Relaxed structures from a DFT study of the coincidence interface of tetragonal MoSi2(110) with Ti-terminated TiN(111)

They can include metastable forms and reference structures, such as a clean host or a free molecule. Learned potentials proposed many of the starting structures, and made any amorphous part.

A slab (Mo15N27Si30Ti36), relaxed in r2SCAN with the first 18 atoms held:
108
Lattice="9.0347 0 0 4.4959 7.8367 0 0 0 29.4491" pbc="T T F"
N 1.502 0.873 22.227
N 4.514 0.873 22.227
N 7.525 0.873 22.227
N 3.001 3.485 22.227
N 6.012 3.485 22.227
N 9.024 3.485 22.227
N 4.499 6.097 22.227
N 7.511 6.097 22.227
N 10.523 6.097 22.227
Ti 3.01 0.002 23.449
Ti 6.022 0.002 23.449
Ti 9.034 0.002 23.449
Ti 4.509 2.614 23.449
Ti 7.521 2.614 23.449
Ti 10.532 2.614 23.449
Ti 6.008 5.226 23.449
Ti 9.019 5.226 23.449
Ti 12.031 5.226 23.449
Si 3.463 2.008 7.348
Si 7.979 2.004 7.324
Si 10.175 3.281 7.321
Si 5.707 5.928 7.324
Si 7.907 7.197 7.321
Si 12.426 7.2 7.35
Mo 1.182 0.687 7.399
Mo 5.696 0.68 7.399
Si 5.656 3.278 7.352
Mo 3.422 4.607 7.399
Mo 7.935 4.599 7.399
Si 10.226 5.926 7.359
Si 0.07 0.043 9.569
Si 4.579 0.038 9.574
Si 2.297 1.333 9.583
Si 6.813 1.33 9.57
Mo 4.559 2.643 9.588
Mo 9.074 2.647 9.568
Si 2.31 3.957 9.574
Si 6.821 3.953 9.59
Si 9.043 5.24 9.557
Si 4.541 5.251 9.57
Mo 6.809 6.557 9.568
Mo 11.326 6.562 9.613
Mo 1.222 0.711 11.771
Mo 5.689 0.696 11.836
Mo 3.432 4.592 11.836
Mo 7.9 4.578 11.811
Si 10.163 5.889 11.786
Si 3.463 2.008 11.851
Si 7.957 1.972 11.861
Si 5.659 3.28 11.855
Si 10.198 3.318 11.872
Si 5.667 5.925 11.861
Si 7.951 7.198 11.872
Si 12.468 7.224 11.912
Mo 9.08 2.677 14.002
Mo 6.838 6.548 14.002
Mo 11.174 6.475 13.987
Si 4.577 0.177 14.115
Si 7.172 1.034 14.109
Si 2.429 3.886 14.115
Si 4.464 5.711 14.109
Si 1.698 0.986 14.245
Si 7.149 4.143 14.224
Ti 9.034 0.002 16.088
Ti 8.996 5.213 16.129
Ti 4.51 2.615 16.172
Ti 3.022 0.015 16.256
Ti 6.024 0.003 16.297
Ti 1.515 2.618 16.256
Ti 7.517 2.605 16.261
Ti 5.998 5.228 16.261
Ti 12.033 5.228 16.297
N 9.032 1.732 17.388
N 3.04 1.763 17.388
N 5.996 1.76 17.394
N 4.508 4.329 17.394
N 7.53 4.364 17.378
N 10.513 4.363 17.366
N 5.995 6.976 17.388
N 9.014 6.952 17.366
N 12.034 6.973 17.39
Ti 1.495 0.869 18.563
Ti 4.515 0.876 18.581
Ti 7.535 0.863 18.573
Ti 3.004 3.485 18.581
Ti 6.012 3.485 18.583
Ti 9.024 3.498 18.565
Ti 4.496 6.11 18.573
Ti 7.522 6.091 18.565
Ti 10.503 6.086 18.575
N 0.002 0.004 19.809
N 3.009 0.003 19.815
N 6.024 0.004 19.818
N 4.509 2.614 19.817
N 7.521 2.613 19.816
N 10.532 2.613 19.815
N 2.999 5.227 19.818
N 6.006 5.227 19.816
N 9.015 5.224 19.811
Ti 3.005 1.743 21.081
Ti 6.02 1.743 21.083
Ti 9.03 1.747 21.071
Ti 4.506 4.359 21.083
Ti 7.516 4.356 21.076
Ti 10.53 4.355 21.077
Ti 6.007 6.967 21.071
Ti 9.015 6.97 21.077
Ti 12.023 6.966 21.075

A slab (Mo17N27Si34Ti36), relaxed in r2SCAN with the first 18 atoms held:
114
Lattice="9.0347 0 0 4.4959 7.8367 0 0 0 29.4491" pbc="T T F"
N 1.546 0.797 22.227
N 4.558 0.797 22.227
N 7.569 0.797 22.227
N 3.045 3.409 22.227
N 6.056 3.409 22.227
N 9.068 3.409 22.227
N 4.544 6.021 22.227
N 7.555 6.021 22.227
N 10.567 6.021 22.227
Ti 1.542 2.538 23.449
Ti 4.553 2.538 23.449
Ti 7.565 2.538 23.449
Ti 3.04 5.15 23.449
Ti 6.052 5.15 23.449
Ti 9.063 5.15 23.449
Ti 4.539 7.763 23.449
Ti 7.55 7.763 23.449
Ti 10.562 7.763 23.449
Si 7.17 0.439 6.328
Si 9.362 1.709 6.329
Si 4.922 4.367 6.301
Si 9.406 4.358 6.331
Si 7.105 5.634 6.308
Si 11.602 5.634 6.331
Si 2.651 0.437 6.373
Si 4.845 1.709 6.353
Mo 2.606 3.027 6.394
Mo 7.134 3.032 6.411
Mo 4.872 6.956 6.413
Mo 9.379 6.964 6.424
Si 3.729 3.685 8.494
Mo 3.745 1.081 8.634
Mo 8.268 1.071 8.59
Si 1.511 2.399 8.568
Si 6.03 2.378 8.562
Si 8.249 3.691 8.589
Mo 6.015 5 8.581
Mo 10.503 4.991 8.585
Si 3.762 6.308 8.553
Si 8.256 6.311 8.576
Si 5.987 7.591 8.599
Si 10.481 7.605 8.601
Si 4.973 4.201 10.644
Si 11.541 5.745 10.728
Si 9.36 1.668 10.76
Mo 7.164 3.002 10.819
Mo 2.674 3.091 10.77
Mo 4.823 6.937 10.804
Mo 9.385 6.975 10.83
Si 7.154 0.449 10.894
Si 2.622 0.376 10.967
Si 4.883 1.721 10.956
Si 9.35 4.369 10.955
Si 7.068 5.689 11.11
Si 3.922 5.154 12.51
Si 1.517 2.343 12.638
Si 10.462 7.615 12.977
Mo 8.31 1.154 13.147
Mo 3.74 1.043 13.212
Mo 7.564 4.233 13.168
Mo 10.56 5.044 13.199
Mo 5.807 6.553 13.568
Si 6.08 2.083 13.664
Si 8.41 6.493 14.044
Si 5.296 4.206 14.165
Si 12.337 6.739 14.187
Si 2.985 3.307 14.305
Si 9.326 3.193 14.446
Si 1.521 0.95 14.481
Ti 7.519 2.546 16.139
Ti 10.541 7.752 16.097
Ti 4.573 2.557 16.159
Ti 3.018 5.146 16.241
Ti 9.071 5.13 16.205
Ti 7.549 7.743 16.225
Ti 4.504 7.758 16.242
Ti 6.092 5.204 16.257
Ti 1.569 2.523 16.459
N 6.06 1.645 17.337
N 7.579 4.269 17.343
N 3.097 1.645 17.407
N 9.026 1.66 17.398
N 4.547 4.292 17.368
N 10.571 4.317 17.41
N 6.035 6.912 17.383
N 9.082 6.893 17.372
N 12.038 6.901 17.404
Ti 4.562 0.803 18.543
Ti 7.558 0.804 18.544
Ti 6.057 3.411 18.526
Ti 1.547 0.767 18.62
Ti 3.066 3.413 18.611
Ti 9.053 3.416 18.594
Ti 4.547 6.03 18.571
Ti 7.557 6.023 18.556
Ti 10.563 6.021 18.566
N 1.541 2.54 19.831
N 4.567 2.532 19.809
N 7.554 2.536 19.808
N 6.052 5.148 19.807
N 3.041 5.156 19.817
N 9.061 5.156 19.816
N 4.528 7.762 19.817
N 7.56 7.759 19.816
N 10.56 7.766 19.81
Ti 3.051 1.668 21.082
Ti 6.061 1.67 21.07
Ti 9.073 1.668 21.081
Ti 4.553 4.279 21.076
Ti 7.558 4.28 21.072
Ti 10.571 4.279 21.085
Ti 6.049 6.889 21.082
Ti 9.057 6.893 21.07
Ti 12.072 6.893 21.073

A slab (Mo19N27Si38Ti36), relaxed in r2SCAN with the first 18 atoms held:
120
Lattice="9.0347 0 0 4.4959 7.8367 0 0 0 29.4491" pbc="T T F"
N 3.007 1.741 22.227
N 6.018 1.741 22.227
N 9.03 1.741 22.227
N 4.505 4.354 22.227
N 7.517 4.354 22.227
N 10.529 4.354 22.227
N 6.004 6.966 22.227
N 9.016 6.966 22.227
N 12.027 6.966 22.227
Ti 0 0 23.449
Ti 3.012 0 23.449
Ti 6.023 0 23.449
Ti 1.499 2.612 23.449
Ti 4.51 2.612 23.449
Ti 7.522 2.612 23.449
Ti 2.997 5.224 23.449
Ti 6.009 5.224 23.449
Ti 9.02 5.224 23.449
Si 2.979 1.312 5.161
Si 7.496 1.31 5.165
Si 5.171 2.58 5.163
Si 9.689 2.582 5.173
Mo 2.939 3.904 5.23
Mo 7.455 3.905 5.233
Si 5.228 5.232 5.169
Si 9.744 5.23 5.152
Si 7.418 6.498 5.173
Si 11.938 6.501 5.155
Mo 5.189 7.823 5.237
Mo 9.705 7.824 5.231
Si 1.805 0.631 7.396
Si 6.321 0.631 7.396
Mo 4.077 1.941 7.418
Mo 8.591 1.943 7.416
Si 6.339 3.26 7.405
Si 10.864 3.26 7.41
Si 8.567 4.545 7.387
Si 4.059 4.551 7.39
Mo 6.318 5.862 7.432
Mo 10.838 5.866 7.406
Si 8.593 7.18 7.395
Si 13.109 7.176 7.406
Mo 2.92 3.899 9.607
Si 9.701 5.217 9.642
Si 2.954 1.287 9.682
Si 7.474 1.294 9.674
Si 5.18 2.628 9.715
Si 9.731 2.596 9.684
Mo 7.465 3.89 9.661
Si 7.445 6.513 9.678
Si 11.965 6.481 9.685
Mo 5.18 7.83 9.676
Mo 9.706 7.831 9.653
Si 5.182 5.195 9.753
Mo 10.721 5.938 11.848
Si 6.358 0.706 11.891
Mo 4.098 1.885 11.907
Mo 8.658 1.915 11.889
Si 6.313 3.245 11.928
Si 1.946 3.265 11.862
Si 8.582 4.57 11.875
Mo 6.37 5.887 11.9
Si 4.089 6.979 11.856
Si 8.524 7.213 11.946
Si 1.857 0.608 11.97
Si 3.142 5.145 13.566
Mo 5.181 3.941 14.04
Mo 9.861 3.955 13.984
Mo 12.025 7.735 13.969
Si 5.526 1.481 14.116
Si 3.043 2.522 14.114
Si 7.485 4.759 14.107
Si 5.367 6.559 14.107
Si 9.345 1.551 14.231
Si 9.854 6.477 14.184
Ti 7.526 2.612 16.086
Ti 12 5.247 16.124
Ti 3.027 0.006 16.166
Ti 0.013 0 16.251
Ti 6.015 0.013 16.258
Ti 1.504 2.597 16.251
Ti 4.518 2.617 16.296
Ti 6.011 5.213 16.291
Ti 9.002 5.224 16.254
N 1.535 0.852 17.386
N 4.49 0.855 17.398
N 7.527 0.883 17.384
N 3 3.49 17.373
N 6.024 3.478 17.413
N 9.013 3.475 17.384
N 4.496 6.09 17.369
N 7.513 6.127 17.388
N 10.518 6.097 17.376
Ti 3.003 1.73 18.591
Ti 6.03 1.748 18.573
Ti 9.021 1.747 18.557
Ti 7.517 4.342 18.574
Ti 4.484 4.368 18.58
Ti 10.536 4.362 18.559
Ti 6.01 6.972 18.584
Ti 9.015 6.965 18.588
Ti 12.028 6.952 18.56
N 3.011 0 19.819
N 6.023 0.002 19.817
N 9.034 0.002 19.813
N 4.51 2.612 19.818
N 7.525 2.611 19.807
N 10.531 2.612 19.813
N 6.01 5.224 19.817
N 9.018 5.223 19.817
N 12.028 5.227 19.808
Ti 1.5 0.871 21.081
Ti 4.516 0.872 21.083
Ti 7.527 0.867 21.072
Ti 3.001 3.481 21.078
Ti 6.009 3.484 21.074
Ti 9.028 3.484 21.072
Ti 4.502 6.097 21.078
Ti 7.511 6.093 21.081
Ti 10.523 6.095 21.075

A slab (Mo21N27Si42Ti36), relaxed in r2SCAN with the first 18 atoms held:
126
Lattice="9.0347 0 0 4.4959 7.8367 0 0 0 29.4491" pbc="T T F"
N 3.007 1.741 22.227
N 6.018 1.741 22.227
N 9.03 1.741 22.227
N 4.505 4.354 22.227
N 7.517 4.354 22.227
N 10.529 4.354 22.227
N 6.004 6.966 22.227
N 9.016 6.966 22.227
N 12.027 6.966 22.227
Ti 0 0 23.449
Ti 3.012 0 23.449
Ti 6.023 0 23.449
Ti 1.499 2.612 23.449
Ti 4.51 2.612 23.449
Ti 7.522 2.612 23.449
Ti 2.997 5.224 23.449
Ti 6.009 5.224 23.449
Ti 9.02 5.224 23.449
Si 4.615 1.18 4.112
Si 9.146 1.181 4.144
Si 4.673 3.83 4.144
Si 9.204 3.835 4.11
Si 6.863 5.102 4.126
Si 11.394 5.103 4.121
Si 6.916 7.745 4.114
Si 11.449 7.751 4.133
Mo 2.388 2.504 4.217
Mo 6.91 2.508 4.195
Mo 4.639 6.424 4.218
Mo 9.158 6.425 4.2
Si 5.796 1.865 6.337
Si 8.03 3.154 6.328
Si 8.039 5.779 6.343
Mo 3.521 0.534 6.376
Mo 8.045 0.55 6.403
Si 1.278 1.86 6.394
Si 3.496 3.148 6.376
Mo 5.768 4.463 6.406
Mo 10.295 4.477 6.387
Si 3.529 5.784 6.376
Si 5.744 7.07 6.386
Si 10.276 7.068 6.355
Si 4.6 1.162 8.545
Mo 2.379 2.492 8.62
Mo 6.927 2.513 8.597
Si 9.205 3.826 8.592
Si 6.891 5.126 8.636
Mo 9.152 6.415 8.621
Si 11.444 7.753 8.646
Si 9.173 1.206 8.734
Si 4.622 3.834 8.676
Si 11.447 5.094 8.685
Mo 4.633 6.434 8.69
Si 6.87 7.727 8.674
Si 5.594 1.991 10.538
Si 8.158 3.2 10.744
Si 10.387 6.913 10.729
Mo 3.543 0.569 10.826
Mo 7.966 0.604 10.948
Mo 5.808 4.432 10.852
Mo 10.296 4.456 10.855
Si 7.978 5.796 10.901
Si 5.685 7.176 11.006
Si 1.359 1.827 11.162
Si 3.599 5.69 11.151
Si 3.501 3.18 11.377
Si 5.47 0.556 12.434
Si 6.732 2.794 12.53
Si 9.144 5.142 12.947
Mo 6.89 6.447 13.127
Mo 11.292 6.4 13.219
Mo 9.136 2.652 13.257
Mo 3.285 1.583 13.558
Mo 4.823 4.143 13.669
Si 7.764 0.725 14.037
Si 11.242 3.945 14.072
Si 1.222 0.626 14.216
Si 4.559 6.442 14.211
Si 9.007 7.188 14.242
Si 7.345 4.269 14.258
Si 5.605 1.884 14.377
Ti 9.064 5.199 16.116
Ti 2.977 0.017 16.204
Ti 6.073 0.012 16.222
Ti 1.507 2.543 16.188
Ti 7.526 2.561 16.217
Ti 5.979 5.247 16.21
Ti 3.056 5.251 16.194
Ti 4.424 2.668 16.281
Ti 9.031 -0.001 16.383
N 9.034 3.485 17.315
N 7.551 6.074 17.322
N 10.523 6.08 17.32
N 4.516 0.865 17.353
N 2.962 3.504 17.379
N 6.018 3.484 17.354
N 1.51 0.87 17.453
N 7.515 0.879 17.453
N 4.504 6.087 17.452
Ti 10.528 4.354 18.539
Ti 9.02 6.957 18.547
Ti 2.988 1.735 18.584
Ti 6.023 1.738 18.586
Ti 9.029 1.762 18.586
Ti 4.501 4.371 18.582
Ti 7.525 4.354 18.551
Ti 6.02 6.957 18.589
Ti 12.005 6.956 18.585
N 4.506 2.614 19.817
N 7.519 2.621 19.813
N 10.533 2.617 19.816
N 6.018 5.216 19.811
N 9.017 5.225 19.797
N 12.026 5.221 19.817
N 4.498 7.835 19.827
N 7.519 7.832 19.811
N 10.51 7.834 19.814
Ti 1.503 0.87 21.084
Ti 4.515 0.868 21.078
Ti 7.525 0.871 21.08
Ti 3 3.484 21.079
Ti 6.015 3.484 21.078
Ti 9.024 3.487 21.07
Ti 4.5 6.094 21.084
Ti 7.515 6.093 21.071
Ti 10.519 6.093 21.07

A slab (Mo16N27Si32Ti36), relaxed in r2SCAN with the first 18 atoms held:
111
Lattice="9.0347 0 0 4.4959 7.8367 0 0 0 29.4491" pbc="T T F"
N 1.547 0.796 22.227
N 4.558 0.796 22.227
N 7.57 0.796 22.227
N 3.045 3.408 22.227
N 6.057 3.408 22.227
N 9.069 3.408 22.227
N 4.544 6.02 22.227
N 7.556 6.02 22.227
N 10.567 6.02 22.227
Ti 1.542 2.537 23.449
Ti 4.554 2.537 23.449
Ti 7.565 2.537 23.449
Ti 3.041 5.15 23.449
Ti 6.052 5.15 23.449
Ti 9.064 5.15 23.449
Ti 4.539 7.762 23.449
Ti 7.551 7.762 23.449
Ti 10.562 7.762 23.449
Si 2.712 0.6 7.119
Si 7.229 0.598 7.109
Si 4.907 1.868 7.121
Si 9.424 1.87 7.11
Si 4.966 4.52 7.128
Si 9.479 4.516 7.119
Si 7.148 5.784 7.129
Si 11.671 5.789 7.121
Mo 2.679 3.196 7.197
Mo 7.191 3.194 7.207
Mo 4.922 7.111 7.207
Mo 9.435 7.109 7.197
Si 1.567 2.552 9.34
Si 3.794 3.842 9.347
Si 8.32 6.463 9.349
Si 10.547 7.753 9.34
Mo 3.809 1.233 9.394
Mo 8.326 1.234 9.384
Si 6.079 2.555 9.364
Si 8.299 3.841 9.361
Mo 6.056 5.152 9.41
Mo 10.574 5.153 9.394
Si 3.815 6.464 9.364
Si 6.035 7.749 9.361
Si 2.681 0.577 11.649
Si 7.216 0.591 11.586
Si 4.937 1.889 11.648
Si 9.434 1.875 11.577
Mo 2.691 3.203 11.62
Si 9.443 4.501 11.649
Si 11.704 5.804 11.648
Mo 9.422 7.101 11.623
Mo 7.19 3.198 11.667
Si 4.935 4.502 11.701
Si 7.176 5.8 11.695
Mo 4.925 7.107 11.667
Si 1.527 2.529 13.654
Si 10.584 7.774 13.673
Mo 8.317 1.229 13.84
Mo 3.814 1.23 13.857
Mo 6.057 5.152 13.932
Mo 10.573 5.159 13.857
Si 6.091 2.511 13.975
Si 3.733 3.806 13.992
Si 8.364 3.784 13.999
Si 3.783 6.496 13.975
Si 8.346 6.478 13.963
Si 6.018 7.834 13.999
Ti 1.554 2.544 16.124
Ti 10.551 7.755 16.148
Ti 4.574 2.564 16.215
Ti 3.074 5.154 16.215
Ti 9.034 5.157 16.207
Ti 7.543 7.732 16.207
Ti 7.556 2.555 16.253
Ti 4.55 7.745 16.253
Ti 6.056 5.152 16.444
N 3.056 1.665 17.35
N 6.06 1.67 17.364
N 9.075 1.667 17.361
N 4.534 4.27 17.427
N 7.581 4.272 17.423
N 10.573 4.285 17.35
N 6.052 6.912 17.423
N 9.054 6.888 17.361
N 12.073 6.888 17.364
Ti 4.566 0.795 18.534
Ti 7.561 0.791 18.549
Ti 10.57 6.028 18.534
Ti 1.546 0.796 18.565
Ti 3.053 3.412 18.56
Ti 6.054 3.392 18.609
Ti 9.068 3.408 18.565
Ti 4.529 6.025 18.609
Ti 7.576 6.032 18.609
N 1.544 2.539 19.808
N 4.545 2.531 19.815
N 7.574 2.531 19.816
N 3.031 5.145 19.815
N 9.075 5.147 19.816
N 6.053 5.15 19.836
N 4.539 7.773 19.816
N 7.554 7.773 19.816
N 10.561 7.761 19.799
Ti 3.052 1.666 21.068
Ti 6.062 1.666 21.075
Ti 9.074 1.667 21.073
Ti 4.547 4.278 21.088
Ti 7.564 4.278 21.088
Ti 10.572 4.28 21.068
Ti 6.048 6.894 21.088
Ti 9.061 6.892 21.074
Ti 12.07 6.892 21.075

A slab (Mo20N27Si40Ti36), relaxed in r2SCAN with the first 18 atoms held:
123
Lattice="9.0347 0 0 4.4959 7.8367 0 0 0 29.4491" pbc="T T F"
N 3.007 1.741 22.227
N 6.018 1.741 22.227
N 9.03 1.741 22.227
N 4.505 4.354 22.227
N 7.517 4.354 22.227
N 10.529 4.354 22.227
N 6.004 6.966 22.227
N 9.016 6.966 22.227
N 12.027 6.966 22.227
Ti 0 0 23.449
Ti 3.012 0 23.449
Ti 6.023 0 23.449
Ti 1.499 2.612 23.449
Ti 4.51 2.612 23.449
Ti 7.522 2.612 23.449
Ti 2.997 5.224 23.449
Ti 6.009 5.224 23.449
Ti 9.02 5.224 23.449
Si 3.025 1.32 4.923
Si 7.542 1.319 4.922
Si 5.215 2.588 4.921
Si 9.733 2.589 4.919
Si 5.275 5.24 4.921
Si 9.792 5.239 4.919
Si 7.465 6.508 4.923
Si 11.983 6.509 4.922
Mo 2.987 3.915 5.012
Mo 7.503 3.913 5.012
Mo 5.235 7.833 5.017
Mo 9.752 7.832 5.017
Si 1.85 0.639 7.163
Si 6.365 0.638 7.16
Mo 4.116 1.957 7.206
Mo 8.637 1.958 7.205
Si 6.392 3.271 7.155
Si 10.91 3.27 7.152
Si 4.098 4.558 7.155
Si 8.616 4.559 7.151
Mo 6.373 5.872 7.206
Mo 10.888 5.871 7.206
Si 4.125 7.191 7.161
Si 8.64 7.19 7.163
Si 7.517 1.304 9.435
Si 5.234 2.592 9.425
Si 9.766 2.604 9.43
Si 5.255 5.238 9.427
Si 9.759 5.227 9.432
Si 12.007 6.526 9.436
Mo 5.253 -0.001 9.458
Si 2.998 1.304 9.46
Mo 2.988 3.915 9.462
Mo 7.501 3.915 9.46
Si 7.491 6.526 9.457
Mo 5.237 7.83 9.458
Si 6.349 3.237 11.615
Si 4.136 4.599 11.626
Si 1.869 0.667 11.748
Si 6.371 0.683 11.697
Mo 4.119 1.936 11.71
Mo 8.663 1.944 11.655
Si 1.868 3.221 11.691
Si 8.621 4.612 11.693
Mo 6.374 5.895 11.708
Mo 10.862 5.889 11.66
Si 4.118 7.15 11.695
Si 8.615 7.169 11.739
Si 7.489 2.619 13.672
Si 3 5.219 13.69
Mo 5.239 3.922 13.831
Mo 9.769 3.923 13.843
Mo 12.009 7.828 13.849
Mo 2.993 0 13.943
Si 9.696 1.349 13.999
Si 5.292 1.366 14.011
Si 3.022 2.632 13.989
Si 7.469 5.165 14.009
Si 5.227 6.487 13.989
Si 9.789 6.511 13.971
Ti 7.53 2.606 16.131
Ti 1.51 2.587 16.212
Ti 9.009 5.248 16.204
Ti 12.016 5.228 16.158
Ti 4.528 7.831 16.211
Ti 10.487 7.831 16.204
Ti 4.495 2.597 16.255
Ti 6.012 5.243 16.255
Ti 7.51 7.832 16.444
N 1.486 0.879 17.426
N 4.532 0.877 17.424
N 7.524 0.867 17.35
N 2.995 3.478 17.367
N 6.014 3.482 17.362
N 9.026 3.485 17.352
N 4.498 6.098 17.366
N 7.514 6.073 17.424
N 10.515 6.098 17.361
Ti 10.534 4.354 18.534
Ti 12.029 6.959 18.532
Ti 6.014 1.741 18.568
Ti 9.035 1.737 18.561
Ti 3.001 1.758 18.609
Ti 4.493 4.36 18.55
Ti 7.514 4.355 18.567
Ti 5.984 6.96 18.609
Ti 9.034 6.954 18.609
N 6.032 0.002 19.816
N 9.023 0.004 19.815
N 4.518 2.618 19.817
N 7.524 2.611 19.808
N 10.523 2.618 19.814
N 6.007 5.213 19.817
N 9.022 5.214 19.816
N 12.028 5.226 19.8
N 7.508 7.836 19.836
Ti 1.501 0.871 21.087
Ti 4.516 0.871 21.088
Ti 7.526 0.869 21.068
Ti 3.001 3.483 21.075
Ti 6.013 3.483 21.072
Ti 9.025 3.483 21.069
Ti 4.499 6.094 21.076
Ti 7.511 6.092 21.088
Ti 10.525 6.094 21.074

A periodic cell (Mo24N27Si48Ti36), relaxed in r2SCAN with the first 30 atoms held:
135
Lattice="9.0347 0 0 4.4959 7.8367 0 1.122 0.6498 23.1592" pbc="T T T"
Si 7.303 0.642 1.071
Si 2.672 0.664 1.063
Si 4.941 1.936 1.089
Si 9.513 4.451 1.063
Si 7.183 5.805 1.1
Si 11.746 5.787 1.089
Mo 9.474 7.132 1.137
Mo 2.717 3.219 1.231
Mo 7.219 3.218 1.212
Mo 4.957 7.125 1.212
Si 9.507 1.919 1.411
Si 4.946 4.51 1.39
N 4.575 0.824 20.803
N 7.619 0.825 20.799
N 10.599 6.022 20.803
N 1.582 0.815 20.876
N 3.077 3.427 20.866
N 6.093 3.426 20.864
N 9.102 3.43 20.876
N 4.577 6.045 20.864
N 7.597 6.045 20.863
Ti 10.593 7.781 21.776
Ti 4.598 2.538 21.972
Ti 7.581 2.529 22.011
Ti 9.111 5.201 22.017
Ti 12.098 5.189 21.972
Ti 7.618 7.779 22.017
Ti 13.574 7.781 22.011
Ti 10.602 2.553 22.103
Ti 6.102 5.18 22.076
Mo 3.845 1.249 3.409
Mo 8.344 1.245 3.45
Si 6.101 2.561 3.418
Si 8.348 3.868 3.417
Mo 6.106 5.182 3.448
Mo 10.604 5.178 3.409
Si 3.83 6.482 3.418
Si 8.357 6.486 3.369
Si 6.082 7.78 3.417
Si 10.59 7.779 3.362
Si 1.606 2.575 3.486
Si 3.815 3.855 3.478
Si 2.732 0.603 5.687
Si 7.232 0.601 5.694
Si 4.958 1.893 5.684
Si 9.471 1.898 5.7
Mo 2.709 3.214 5.702
Mo 7.225 3.212 5.696
Si 4.983 4.531 5.71
Si 9.49 4.534 5.687
Si 7.21 5.821 5.703
Si 11.717 5.823 5.684
Mo 4.954 7.132 5.696
Mo 9.471 7.13 5.683
Mo 8.357 1.253 7.95
Si 8.351 6.482 7.949
Si 10.579 7.772 7.942
Mo 3.841 1.255 7.956
Si 6.108 2.574 7.967
Si 10.63 2.569 7.952
Si 3.834 3.866 7.957
Si 8.334 3.864 7.965
Mo 6.091 5.173 7.968
Mo 10.608 5.171 7.956
Si 12.879 6.481 7.967
Si 6.072 7.77 7.965
Si 2.718 0.599 10.235
Si 7.251 0.612 10.174
Si 4.965 1.906 10.233
Si 9.46 1.892 10.166
Mo 2.722 3.222 10.202
Mo 7.221 3.218 10.243
Si 9.48 4.523 10.235
Si 11.731 5.822 10.233
Mo 4.958 7.126 10.243
Mo 9.456 7.122 10.203
Si 4.972 4.525 10.289
Si 7.205 5.818 10.283
Si 10.594 2.548 12.241
Si 10.616 7.794 12.261
Mo 3.847 1.249 12.439
Mo 8.349 1.248 12.421
Mo 10.605 5.179 12.439
Mo 6.088 5.171 12.515
Si 6.125 2.532 12.563
Si 3.763 3.825 12.581
Si 8.395 3.803 12.588
Si 8.379 6.498 12.552
Si 12.851 6.517 12.563
Si 6.049 7.853 12.588
Ti 10.621 2.564 14.708
Ti 10.581 7.774 14.734
Ti 4.607 2.587 14.8
Ti 7.589 2.578 14.839
Ti 9.066 5.174 14.794
Ti 12.144 5.172 14.8
Ti 7.573 7.753 14.794
Ti 13.621 7.764 14.839
Ti 6.09 5.173 15.035
N 3.086 1.686 15.934
N 6.094 1.691 15.947
N 9.111 1.689 15.944
N 10.606 4.302 15.934
N 9.086 6.908 15.947
N 12.107 6.909 15.947
N 4.568 4.291 16.011
N 7.613 4.293 16.008
N 6.085 6.931 16.008
Ti 4.598 0.817 17.109
Ti 7.596 0.812 17.124
Ti 10.604 6.046 17.109
Ti 1.58 0.816 17.164
Ti 3.084 3.431 17.154
Ti 6.087 3.412 17.202
Ti 9.101 3.428 17.164
Ti 4.562 6.046 17.202
Ti 7.609 6.052 17.201
N 4.569 2.558 18.404
N 7.619 2.559 18.407
N 10.611 2.558 18.405
N 6.091 5.173 18.446
N 9.107 5.156 18.405
N 12.1 5.154 18.404
N 7.577 7.798 18.405
N 10.593 7.78 18.365
N 13.618 7.799 18.407
Ti 3.087 1.688 19.647
Ti 6.101 1.705 19.609
Ti 10.608 4.301 19.647
Ti 9.075 6.901 19.61
Ti 12.122 6.907 19.609
Ti 9.104 1.685 19.657
Ti 4.592 4.305 19.687
Ti 7.589 4.3 19.701
Ti 6.079 6.907 19.701
